Relaxed structures from a DFT study of these cases:
- (dimethylamino)trimethylsilane adsorbed on bare amorphous HfO2
- the reaction SiMe3(NMe2) → SiMe3* + NMe2* (SiMe3(NMe2) = (dimethylamino)trimethylsilane) on bare amorphous HfO2

They can include metastable forms and reference structures, such as a clean host or a free molecule. Learned potentials proposed many of the starting structures, and made any amorphous part.

A slab (C5H21Hf28NO59Si), relaxed in r2SCAN+rVV10 with the first 49 atoms held:
115
Lattice="11.0452 0 0 -0.3012 10.8186 0 0 0 32.5" pbc="T T F"
H 3.936 6.808 6
O 4.146 7.474 6.655
H 0.503 1.544 7.021
H 2.618 3.776 7.006
O 1.034 0.885 7.479
O 1.971 3.436 7.627
H 6.892 8.544 7.691
O 1.544 9.102 7.87
O 9.528 8.735 8.066
Hf 3.057 7.979 8.209
H 4.377 10.627 8.22
O 2.018 6.307 8.3
O 4.565 9.685 8.312
O 6.901 8.256 8.61
Hf -0.088 9.996 8.558
O 10.165 4.413 8.75
Hf 2.333 1.742 8.914
O 4.261 1.958 8.916
Hf 1.026 4.792 8.981
H 6.879 6.044 8.958
O 9.872 0.572 9.287
O 6.962 5.309 9.578
O 7.57 2.533 9.751
Hf 8.725 8.243 9.782
O 1.72 0.124 9.932
Hf 5.617 9.168 10.042
O 1.548 3.061 10.13
Hf 8.717 4.309 10.109
O 3.958 7.954 10.117
Hf 5.618 2.347 10.356
O 9.403 6.454 10.39
O 10.53 9.066 10.431
O 5.564 0.263 10.567
Hf 8.797 1.012 10.78
O 7.66 9.826 10.836
O 0.983 5.385 10.872
O 5.046 4.194 10.951
O 6.887 7.56 10.973
O 9.74 2.813 11.216
Hf 6.206 5.764 11.69
O 1.466 8.172 11.661
Hf 0.732 10.249 11.7
Hf -0.152 6.857 11.828
Hf 0.517 3.438 11.92
O 7.726 4.499 11.956
O 4.279 2.08 12.061
O 6.846 1.814 12.203
Hf 3.387 7.977 12.179
O 5.192 9.052 12.168
O 9.946 0.186 12.288
O 4.157 6.132 12.325
O 0.994 1.498 12.376
O 2.824 10.18 12.511
Hf 5.119 0.286 12.628
O 10.3 5.057 12.6
Hf 3.988 3.962 12.727
Hf 7.381 8.725 12.747
O 9.421 8.086 12.84
O 2.016 4.145 13.159
O 6.756 6.896 13.411
Hf 7.435 3.1 13.635
O 5.743 4.434 13.626
O 6.67 10.447 13.571
O 0.473 9.936 13.754
Hf 10.747 1.043 14.027
O 0.489 6.821 13.956
O -0.076 3.135 14.169
O 3.045 8.127 14.3
O 8.752 1.664 14.408
O 4.451 0.287 14.497
O 3.785 2.92 14.548
Hf 10.348 5.136 14.585
O 8.365 4.708 14.697
Hf 10.249 8.576 14.787
O 7.912 8.669 14.939
Hf 2.323 10.148 14.867
Hf 1.908 3.309 15.022
O 1.529 1.283 15.12
O 6.295 2.487 15.189
Hf 7.544 6.531 15.196
Hf 7.634 10.781 15.269
O 3.388 5.29 15.406
O 9.667 10.45 15.445
Hf 1.993 6.805 15.461
O 9.548 6.784 15.635
Hf 5.076 4.176 15.744
O 0.877 4.941 15.849
O 0.975 8.575 15.877
Hf 4.907 1.094 16.29
O 6.225 5.74 16.349
O 6.612 0.143 16.683
O 3.101 10.647 16.652
O 4.484 2.887 17.12
H 4.343 7.14 17.151
H 3.451 8.669 17.454
H 3.308 4.991 17.755
H 10.2 6.679 17.766
N 2.333 6.884 17.809
C 3.617 7.646 17.798
H 0.061 9.7 17.951
H 1.744 10.014 18.301
H 1.677 4.958 18.414
C 2.6 5.533 18.374
C 0.855 9.498 18.669
C 10.569 6.717 18.792
H 4.058 7.683 18.8
Si 1.11 7.679 18.935
H 10.657 5.695 19.164
H 3.026 5.61 19.377
H 9.809 7.22 19.398
H 0.574 9.935 19.632
C 1.772 7.476 20.679
H 2.771 7.897 20.81
H 1.787 6.444 21.03
H 1.107 8.035 21.344

A slab (C5H21Hf28NO59Si), relaxed in r2SCAN+rVV10 with the first 49 atoms held:
115
Lattice="11.0452 0 0 -0.3012 10.8186 0 0 0 32.5" pbc="T T F"
H 3.936 6.808 6
O 4.146 7.474 6.655
H 0.503 1.544 7.021
H 2.618 3.776 7.006
O 1.034 0.885 7.479
O 1.971 3.436 7.627
H 6.892 8.544 7.691
O 1.544 9.102 7.87
O 9.528 8.735 8.066
Hf 3.057 7.979 8.209
H 4.377 10.627 8.22
O 2.018 6.307 8.3
O 4.565 9.685 8.312
O 6.901 8.256 8.61
Hf -0.088 9.996 8.558
O 10.165 4.413 8.75
Hf 2.333 1.742 8.914
O 4.261 1.958 8.916
Hf 1.026 4.792 8.981
H 6.879 6.044 8.958
O 9.872 0.572 9.287
O 6.962 5.309 9.578
O 7.57 2.533 9.751
Hf 8.725 8.243 9.782
O 1.72 0.124 9.932
Hf 5.617 9.168 10.042
O 1.548 3.061 10.13
Hf 8.717 4.309 10.109
O 3.958 7.954 10.117
Hf 5.618 2.347 10.356
O 9.403 6.454 10.39
O 10.53 9.066 10.431
O 5.564 0.263 10.567
Hf 8.797 1.012 10.78
O 7.66 9.826 10.836
O 0.983 5.385 10.872
O 5.046 4.194 10.951
O 6.887 7.56 10.973
O 9.74 2.813 11.216
Hf 6.206 5.764 11.69
O 1.466 8.172 11.661
Hf 0.732 10.249 11.7
Hf -0.152 6.857 11.828
Hf 0.517 3.438 11.92
O 7.726 4.499 11.956
O 4.279 2.08 12.061
O 6.846 1.814 12.203
Hf 3.387 7.977 12.179
O 5.192 9.052 12.168
O 9.941 0.181 12.286
O 4.156 6.132 12.324
O 0.992 1.494 12.373
O 2.823 10.18 12.504
Hf 5.12 0.283 12.626
O 10.301 5.062 12.596
Hf 3.993 3.961 12.728
Hf 7.384 8.721 12.75
O 9.423 8.079 12.853
O 2.02 4.142 13.156
O 6.759 6.895 13.417
Hf 7.431 3.103 13.637
O 5.741 4.44 13.628
O 6.673 10.441 13.574
O 0.468 9.93 13.756
Hf 10.732 1.036 14.02
O 0.496 6.822 13.964
O 10.957 3.13 14.147
O 3.04 8.129 14.303
O 8.742 1.658 14.411
O 4.456 0.283 14.491
O 3.783 2.926 14.563
Hf 10.348 5.136 14.577
O 8.37 4.709 14.689
Hf 10.254 8.576 14.803
Hf 2.321 10.154 14.872
Hf 1.895 3.285 15.005
O 7.914 8.665 14.952
O 1.508 1.278 15.112
O 6.289 2.502 15.188
Hf 7.557 6.53 15.205
Hf 7.628 10.777 15.274
O 3.409 5.333 15.43
O 9.664 10.45 15.447
Hf 1.995 6.801 15.464
O 9.56 6.778 15.655
Hf 5.072 4.197 15.76
O 0.883 4.914 15.82
O 0.988 8.586 15.898
Hf 4.901 1.121 16.278
O 6.27 5.712 16.372
H 4.329 8.371 16.613
O 3.075 10.705 16.637
O 6.604 0.162 16.684
O 4.496 2.904 17.135
C 4.509 8.203 17.677
H 2.167 4.545 17.789
H 5.133 7.311 17.773
H 0.095 5.808 17.941
N 2.03 6.662 17.886
H 0.124 7.581 18.003
H 5.088 9.063 18.022
H 1.287 9.739 18.089
H 3.695 5.357 18.152
C 2.621 5.372 18.33
C 0.616 6.675 18.346
Si 2.972 8.009 18.702
C 1.841 9.453 18.979
H 2.439 10.317 19.276
H 2.446 5.217 19.398
H 0.566 6.63 19.44
H 1.147 9.223 19.793
H 4.244 6.632 20.384
C 3.498 7.427 20.404
H 3.943 8.283 20.92
H 2.656 7.093 21.016

A slab (C5H21Hf28NO59Si), relaxed in r2SCAN+rVV10 with the first 49 atoms held:
115
Lattice="11.0452 0 0 -0.3012 10.8186 0 0 0 32.5" pbc="T T F"
H 3.936 6.808 6
O 4.146 7.474 6.655
H 0.503 1.544 7.021
H 2.618 3.776 7.006
O 1.034 0.885 7.479
O 1.971 3.436 7.627
H 6.892 8.544 7.691
O 1.544 9.102 7.87
O 9.528 8.735 8.066
Hf 3.057 7.979 8.209
H 4.377 10.627 8.22
O 2.018 6.307 8.3
O 4.565 9.685 8.312
O 6.901 8.256 8.61
Hf -0.088 9.996 8.558
O 10.165 4.413 8.75
Hf 2.333 1.742 8.914
O 4.261 1.958 8.916
Hf 1.026 4.792 8.981
H 6.879 6.044 8.958
O 9.872 0.572 9.287
O 6.962 5.309 9.578
O 7.57 2.533 9.751
Hf 8.725 8.243 9.782
O 1.72 0.124 9.932
Hf 5.617 9.168 10.042
O 1.548 3.061 10.13
Hf 8.717 4.309 10.109
O 3.958 7.954 10.117
Hf 5.618 2.347 10.356
O 9.403 6.454 10.39
O 10.53 9.066 10.431
O 5.564 0.263 10.567
Hf 8.797 1.012 10.78
O 7.66 9.826 10.836
O 0.983 5.385 10.872
O 5.046 4.194 10.951
O 6.887 7.56 10.973
O 9.74 2.813 11.216
Hf 6.206 5.764 11.69
O 1.466 8.172 11.661
Hf 0.732 10.249 11.7
Hf -0.152 6.857 11.828
Hf 0.517 3.438 11.92
O 7.726 4.499 11.956
O 4.279 2.08 12.061
O 6.846 1.814 12.203
Hf 3.387 7.977 12.179
O 5.192 9.052 12.168
O 9.971 0.187 12.282
O 4.148 6.136 12.33
O 1.011 1.501 12.384
O 10.3 5.05 12.602
O 2.827 10.202 12.556
Hf 5.124 0.302 12.671
Hf 3.972 3.97 12.713
Hf 7.379 8.717 12.747
O 9.422 8.078 12.837
O 1.999 4.18 13.171
O 6.747 6.893 13.415
O 5.731 4.428 13.627
O 6.673 10.444 13.562
Hf 7.413 3.094 13.656
O 0.477 9.912 13.75
O 0.5 6.813 13.922
Hf 10.77 1.047 14.03
O -0.053 3.131 14.202
O 3.04 8.115 14.246
O 8.776 1.671 14.382
O 3.775 2.955 14.498
O 4.462 0.292 14.585
Hf 10.342 5.124 14.588
O 8.362 4.694 14.693
Hf 10.234 8.556 14.797
Hf 2.317 10.162 14.791
O 7.925 8.665 14.929
Hf 1.931 3.339 15.045
O 1.574 1.266 15.126
O 6.306 2.466 15.231
Hf 7.533 6.507 15.2
Hf 7.672 10.786 15.24
Hf 1.999 6.81 15.364
O 9.694 10.448 15.432
O 3.351 5.254 15.49
O 9.541 6.768 15.629
Hf 5.058 4.119 15.756
O 0.873 4.983 15.853
O 0.959 8.499 15.883
O 6.223 5.689 16.337
Hf 4.941 0.967 16.499
H 3.686 7.994 16.603
O 3.083 10.39 16.65
O 6.722 0.113 16.691
O 4.41 2.809 17.087
C 3.328 7.927 17.639
H 2.346 7.43 17.737
H 1.201 0.173 17.849
H 4.038 7.303 18.182
Si 2.986 9.674 18.441
H 0.547 9.382 18.456
C 1.195 10.252 18.596
N 4.59 0.208 18.694
H 5.919 9.689 18.889
H 3.105 1.689 19.035
H 6.568 0.532 19.366
C 5.507 10.565 19.389
C 3.988 1.281 19.522
H 4.705 2.094 19.649
H 0.991 10.643 19.595
C 3.115 8.914 20.219
H 2.301 8.185 20.312
H 4.042 8.37 20.418
H 5.292 10.317 20.431
H 3.71 0.897 20.509
H 2.973 9.633 21.031

A slab (C5H21Hf28NO59Si), relaxed in r2SCAN+rVV10 with the first 49 atoms held:
115
Lattice="11.0452 0 0 -0.3012 10.8186 0 0 0 32.5" pbc="T T F"
H 3.936 6.808 6
O 4.146 7.474 6.655
H 0.503 1.544 7.021
H 2.618 3.776 7.006
O 1.034 0.885 7.479
O 1.971 3.436 7.627
H 6.892 8.544 7.691
O 1.544 9.102 7.87
O 9.528 8.735 8.066
Hf 3.057 7.979 8.209
H 4.377 10.627 8.22
O 2.018 6.307 8.3
O 4.565 9.685 8.312
O 6.901 8.256 8.61
Hf -0.088 9.996 8.558
O 10.165 4.413 8.75
Hf 2.333 1.742 8.914
O 4.261 1.958 8.916
Hf 1.026 4.792 8.981
H 6.879 6.044 8.958
O 9.872 0.572 9.287
O 6.962 5.309 9.578
O 7.57 2.533 9.751
Hf 8.725 8.243 9.782
O 1.72 0.124 9.932
Hf 5.617 9.168 10.042
O 1.548 3.061 10.13
Hf 8.717 4.309 10.109
O 3.958 7.954 10.117
Hf 5.618 2.347 10.356
O 9.403 6.454 10.39
O 10.53 9.066 10.431
O 5.564 0.263 10.567
Hf 8.797 1.012 10.78
O 7.66 9.826 10.836
O 0.983 5.385 10.872
O 5.046 4.194 10.951
O 6.887 7.56 10.973
O 9.74 2.813 11.216
Hf 6.206 5.764 11.69
O 1.466 8.172 11.661
Hf 0.732 10.249 11.7
Hf -0.152 6.857 11.828
Hf 0.517 3.438 11.92
O 7.726 4.499 11.956
O 4.279 2.08 12.061
O 6.846 1.814 12.203
Hf 3.387 7.977 12.179
O 5.192 9.052 12.168
O 9.951 0.189 12.286
O 4.154 6.128 12.331
O 0.997 1.502 12.376
O 2.827 10.176 12.511
Hf 5.113 0.284 12.632
O 10.291 5.052 12.582
Hf 3.985 3.955 12.731
Hf 7.376 8.726 12.746
O 9.412 8.086 12.834
O 2.016 4.148 13.171
O 6.75 6.896 13.411
Hf 7.436 3.095 13.631
O 5.736 4.426 13.634
O 6.67 10.452 13.565
O 0.475 9.94 13.755
O 0.474 6.836 13.934
Hf 10.757 1.049 14.029
O -0.075 3.145 14.184
O 3.049 8.109 14.306
O 8.762 1.672 14.399
O 4.452 0.27 14.508
O 3.777 2.915 14.568
Hf 10.324 5.147 14.559
O 8.349 4.713 14.696
Hf 10.24 8.579 14.779
O 7.906 8.676 14.933
Hf 2.321 10.148 14.886
O 1.535 1.288 15.125
Hf 1.905 3.332 15.051
O 6.296 2.45 15.168
Hf 7.536 6.537 15.198
Hf 7.637 10.792 15.258
O 9.664 10.455 15.438
O 3.351 5.234 15.486
Hf 1.979 6.798 15.453
O 9.539 6.791 15.637
Hf 5.086 4.154 15.749
O 0.843 4.998 15.811
O 0.964 8.563 15.866
Hf 4.924 1.061 16.307
O 6.227 5.727 16.345
O 6.627 0.119 16.69
O 3.102 10.622 16.67
O 4.592 2.862 17.157
H 4.276 7.28 17.344
H 0.859 3.357 17.637
H 2.657 3.595 17.695
H 10.267 6.2 17.8
N 2.253 6.791 17.854
H 4.051 5.646 17.977
H 2.389 8.92 17.963
C 3.724 6.68 18.072
C 1.704 3.727 18.223
H 0.781 8.279 18.268
C 1.839 8.108 18.439
Si 1.385 5.485 18.8
C 10.616 5.891 18.788
H 1.789 3.076 19.097
H 10.047 5.003 19.079
H 3.987 7.037 19.071
H 10.374 6.682 19.5
H 2.052 8.12 19.513
H 3.081 5.216 20.612
C 2.042 5.546 20.553
H 1.965 6.524 21.03
H 1.452 4.847 21.152

A slab (C5H21Hf28NO59Si), relaxed in r2SCAN+rVV10 with the first 49 atoms held:
115
Lattice="11.0452 0 0 -0.3012 10.8186 0 0 0 32.5" pbc="T T F"
H 3.936 6.808 6
O 4.146 7.474 6.655
H 0.503 1.544 7.021
H 2.618 3.776 7.006
O 1.034 0.885 7.479
O 1.971 3.436 7.627
H 6.892 8.544 7.691
O 1.544 9.102 7.87
O 9.528 8.735 8.066
Hf 3.057 7.979 8.209
H 4.377 10.627 8.22
O 2.018 6.307 8.3
O 4.565 9.685 8.312
O 6.901 8.256 8.61
Hf -0.088 9.996 8.558
O 10.165 4.413 8.75
Hf 2.333 1.742 8.914
O 4.261 1.958 8.916
Hf 1.026 4.792 8.981
H 6.879 6.044 8.958
O 9.872 0.572 9.287
O 6.962 5.309 9.578
O 7.57 2.533 9.751
Hf 8.725 8.243 9.782
O 1.72 0.124 9.932
Hf 5.617 9.168 10.042
O 1.548 3.061 10.13
Hf 8.717 4.309 10.109
O 3.958 7.954 10.117
Hf 5.618 2.347 10.356
O 9.403 6.454 10.39
O 10.53 9.066 10.431
O 5.564 0.263 10.567
Hf 8.797 1.012 10.78
O 7.66 9.826 10.836
O 0.983 5.385 10.872
O 5.046 4.194 10.951
O 6.887 7.56 10.973
O 9.74 2.813 11.216
Hf 6.206 5.764 11.69
O 1.466 8.172 11.661
Hf 0.732 10.249 11.7
Hf -0.152 6.857 11.828
Hf 0.517 3.438 11.92
O 7.726 4.499 11.956
O 4.279 2.08 12.061
O 6.846 1.814 12.203
Hf 3.387 7.977 12.179
O 5.192 9.052 12.168
O 9.926 0.175 12.287
O 4.133 6.123 12.336
O 0.977 1.49 12.363
O 2.828 10.179 12.47
Hf 5.147 0.279 12.633
O 10.293 5.052 12.591
Hf 3.99 3.954 12.736
Hf 7.374 8.741 12.77
O 9.41 8.078 12.87
O 2.008 4.147 13.194
O 6.75 6.913 13.425
O 5.723 4.456 13.637
Hf 7.396 3.085 13.684
O 6.663 10.416 13.669
O 0.484 9.887 13.752
O 0.496 6.805 13.889
Hf 10.699 1.022 14.005
O 10.933 3.113 14.157
O 3.05 8.154 14.256
O 4.376 0.349 14.456
O 8.697 1.625 14.496
O 3.761 2.972 14.61
Hf 10.326 5.1 14.571
O 8.358 4.676 14.703
Hf 10.241 8.552 14.799
Hf 2.316 10.173 14.852
Hf 1.862 3.271 15.042
O 7.933 8.641 15.025
O 1.509 1.262 15.065
O 6.249 2.575 15.241
Hf 7.555 6.519 15.205
Hf 1.971 6.809 15.277
O 9.713 10.427 15.368
Hf 7.644 10.727 15.433
O 3.41 5.421 15.551
O 9.568 6.74 15.623
Hf 5.04 4.257 15.83
O 0.879 4.942 15.813
O 0.995 8.446 15.933
Hf 4.782 1.183 16.25
O 6.284 5.748 16.408
O 6.413 0.173 16.608
H 10.217 2.321 16.636
O 3.004 10.698 16.629
O 4.416 2.957 17.168
H 0.432 1.374 17.463
H 7.501 2.589 17.459
H 9.487 8.607 17.533
C 10.613 2.024 17.612
H 10.588 9.997 17.571
C 9.711 9.558 18.035
N 8.538 10.453 17.959
H 10.947 2.934 18.121
H 7.141 8.885 18.243
C 7.769 2.393 18.5
Si 9.237 1.26 18.622
C 7.456 9.808 18.739
H 6.588 10.456 18.801
H 6.876 2.032 19.011
H 8.039 3.353 18.953
H 9.951 9.305 19.075
H 7.803 9.548 19.746
C 9.789 1.082 20.398
H 10.686 0.466 20.494
H 10.029 2.069 20.8
H 9.012 0.653 21.033

A slab (C5H21Hf28NO59Si), relaxed in r2SCAN+rVV10 with the first 49 atoms held:
115
Lattice="11.0452 0 0 -0.3012 10.8186 0 0 0 32.5" pbc="T T F"
H 3.936 6.808 6
O 4.146 7.474 6.655
H 0.503 1.544 7.021
H 2.618 3.776 7.006
O 1.034 0.885 7.479
O 1.971 3.436 7.627
H 6.892 8.544 7.691
O 1.544 9.102 7.87
O 9.528 8.735 8.066
Hf 3.057 7.979 8.209
H 4.377 10.627 8.22
O 2.018 6.307 8.3
O 4.565 9.685 8.312
O 6.901 8.256 8.61
Hf -0.088 9.996 8.558
O 10.165 4.413 8.75
Hf 2.333 1.742 8.914
O 4.261 1.958 8.916
Hf 1.026 4.792 8.981
H 6.879 6.044 8.958
O 9.872 0.572 9.287
O 6.962 5.309 9.578
O 7.57 2.533 9.751
Hf 8.725 8.243 9.782
O 1.72 0.124 9.932
Hf 5.617 9.168 10.042
O 1.548 3.061 10.13
Hf 8.717 4.309 10.109
O 3.958 7.954 10.117
Hf 5.618 2.347 10.356
O 9.403 6.454 10.39
O 10.53 9.066 10.431
O 5.564 0.263 10.567
Hf 8.797 1.012 10.78
O 7.66 9.826 10.836
O 0.983 5.385 10.872
O 5.046 4.194 10.951
O 6.887 7.56 10.973
O 9.74 2.813 11.216
Hf 6.206 5.764 11.69
O 1.466 8.172 11.661
Hf 0.732 10.249 11.7
Hf -0.152 6.857 11.828
Hf 0.517 3.438 11.92
O 7.726 4.499 11.956
O 4.279 2.08 12.061
O 6.846 1.814 12.203
Hf 3.387 7.977 12.179
O 5.192 9.052 12.168
O 9.952 0.165 12.28
O 4.137 6.123 12.338
O 0.984 1.497 12.367
O 2.833 10.199 12.485
Hf 5.105 0.277 12.628
O 10.319 5.051 12.647
Hf 3.989 3.951 12.737
Hf 7.383 8.729 12.744
O 9.423 8.085 12.849
O 2.022 4.13 13.182
O 6.749 6.907 13.408
Hf 7.425 3.1 13.635
O 5.731 4.444 13.637
O 6.661 10.438 13.578
O 0.491 9.907 13.768
O 0.496 6.843 13.908
Hf 10.741 1.022 14.008
O -0.08 3.105 14.217
O 3.081 8.163 14.254
O 8.752 1.648 14.372
O 4.458 0.317 14.51
O 3.778 2.976 14.622
O 8.329 4.711 14.699
Hf 10.322 5.097 14.651
Hf 10.261 8.571 14.794
O 7.937 8.678 14.934
Hf 2.353 10.199 14.918
O 1.544 1.234 15.067
Hf 1.885 3.273 15.064
O 6.298 2.484 15.175
Hf 7.556 6.552 15.188
Hf 2.001 6.826 15.286
Hf 7.646 10.782 15.262
O 9.685 10.451 15.451
O 3.447 5.404 15.6
O 9.568 6.789 15.631
O 0.956 5.002 15.745
Hf 5.086 4.239 15.792
O 1.028 8.483 15.931
Hf 4.958 1.133 16.314
O 6.244 5.796 16.355
O 6.65 0.161 16.692
O 3.103 10.722 16.677
H 8.346 2.825 16.846
H 9.928 2.064 17.074
H 1.073 2.225 17.071
O 4.658 2.919 17.193
H 2.443 3.389 17.439
C 9.226 2.788 17.495
N 9.835 4.123 17.573
H 7.929 5.031 17.593
C 1.512 2.921 17.799
H 0.445 6.584 17.846
C 8.851 5.035 18.176
H 2.045 5.902 18.218
H 9.241 6.054 18.207
H 8.9 2.415 18.477
Si 0.301 4.177 18.501
C 0.992 5.92 18.52
H 1.882 2.238 18.568
H 8.577 4.733 19.197
H 0.953 6.365 19.516
H 10.617 2.642 20.336
C -0.02 3.653 20.271
H 0.925 3.656 20.822
H 10.344 4.328 20.792

A slab (C5H21Hf28NO59Si), relaxed in r2SCAN+rVV10 with the first 49 atoms held:
115
Lattice="11.0452 0 0 -0.3012 10.8186 0 0 0 32.5" pbc="T T F"
H 3.936 6.808 6
O 4.146 7.474 6.655
H 0.503 1.544 7.021
H 2.618 3.776 7.006
O 1.034 0.885 7.479
O 1.971 3.436 7.627
H 6.892 8.544 7.691
O 1.544 9.102 7.87
O 9.528 8.735 8.066
Hf 3.057 7.979 8.209
H 4.377 10.627 8.22
O 2.018 6.307 8.3
O 4.565 9.685 8.312
O 6.901 8.256 8.61
Hf -0.088 9.996 8.558
O 10.165 4.413 8.75
Hf 2.333 1.742 8.914
O 4.261 1.958 8.916
Hf 1.026 4.792 8.981
H 6.879 6.044 8.958
O 9.872 0.572 9.287
O 6.962 5.309 9.578
O 7.57 2.533 9.751
Hf 8.725 8.243 9.782
O 1.72 0.124 9.932
Hf 5.617 9.168 10.042
O 1.548 3.061 10.13
Hf 8.717 4.309 10.109
O 3.958 7.954 10.117
Hf 5.618 2.347 10.356
O 9.403 6.454 10.39
O 10.53 9.066 10.431
O 5.564 0.263 10.567
Hf 8.797 1.012 10.78
O 7.66 9.826 10.836
O 0.983 5.385 10.872
O 5.046 4.194 10.951
O 6.887 7.56 10.973
O 9.74 2.813 11.216
Hf 6.206 5.764 11.69
O 1.466 8.172 11.661
Hf 0.732 10.249 11.7
Hf -0.152 6.857 11.828
Hf 0.517 3.438 11.92
O 7.726 4.499 11.956
O 4.279 2.08 12.061
O 6.846 1.814 12.203
Hf 3.387 7.977 12.179
O 5.192 9.052 12.168
O 9.923 0.175 12.291
O 0.961 1.485 12.347
O 4.167 6.132 12.311
O 10.326 5.041 12.62
O 2.803 10.204 12.563
Hf 5.133 0.288 12.652
Hf 7.396 8.724 12.742
Hf 4.022 3.964 12.778
O 9.413 8.086 12.838
O 2.048 4.016 13.138
O 6.776 6.895 13.412
Hf 7.505 3.133 13.602
O 5.796 4.429 13.623
O 6.693 10.45 13.569
O 0.469 9.923 13.712
O 0.465 6.859 13.929
Hf 10.743 1.044 14.006
O -0.051 3.131 14.23
O 3.111 8.127 14.261
O 8.756 1.657 14.4
O 4.502 0.107 14.572
O 3.861 2.751 14.635
Hf 10.427 5.174 14.612
O 8.424 4.735 14.686
Hf 10.304 8.545 14.793
Hf 2.272 10.121 14.775
O 7.937 8.667 14.947
O 1.558 1.215 15.02
Hf 1.954 3.271 15.027
O 3.443 5.153 15.021
O 6.364 2.583 15.196
Hf 7.606 6.554 15.19
Hf 7.676 10.761 15.262
O 9.71 10.45 15.44
Hf 2.189 6.788 15.495
Hf 5.121 4.287 15.725
O 9.602 6.794 15.689
O 1.008 4.98 15.825
O 1.072 8.653 15.798
Hf 5.009 1.299 16.144
O 6.258 5.817 16.34
O 6.629 0.249 16.631
O 3.279 0.15 16.765
H 4.304 8.518 16.802
O 4.614 3.009 17.141
H 0.708 2.155 17.209
N 3.023 6.928 17.339
H 2.326 2.949 17.535
C 4.025 7.92 17.675
H -0.011 10.144 17.795
C 1.57 2.225 17.879
H 4.942 7.439 18.043
Si 2.405 0.549 18.132
H 1.927 5.371 18.226
C 2.71 6.088 18.478
H 3.669 8.612 18.451
H 1.202 9.088 18.507
C 0.801 10.103 18.522
H 1.205 2.642 18.822
H 3.593 5.524 18.817
H 4.322 1.554 19.338
H 2.357 6.685 19.332
C 3.625 0.733 19.53
H 0.386 10.303 19.514
H 3.903 10.639 19.687
H 3.107 0.961 20.465
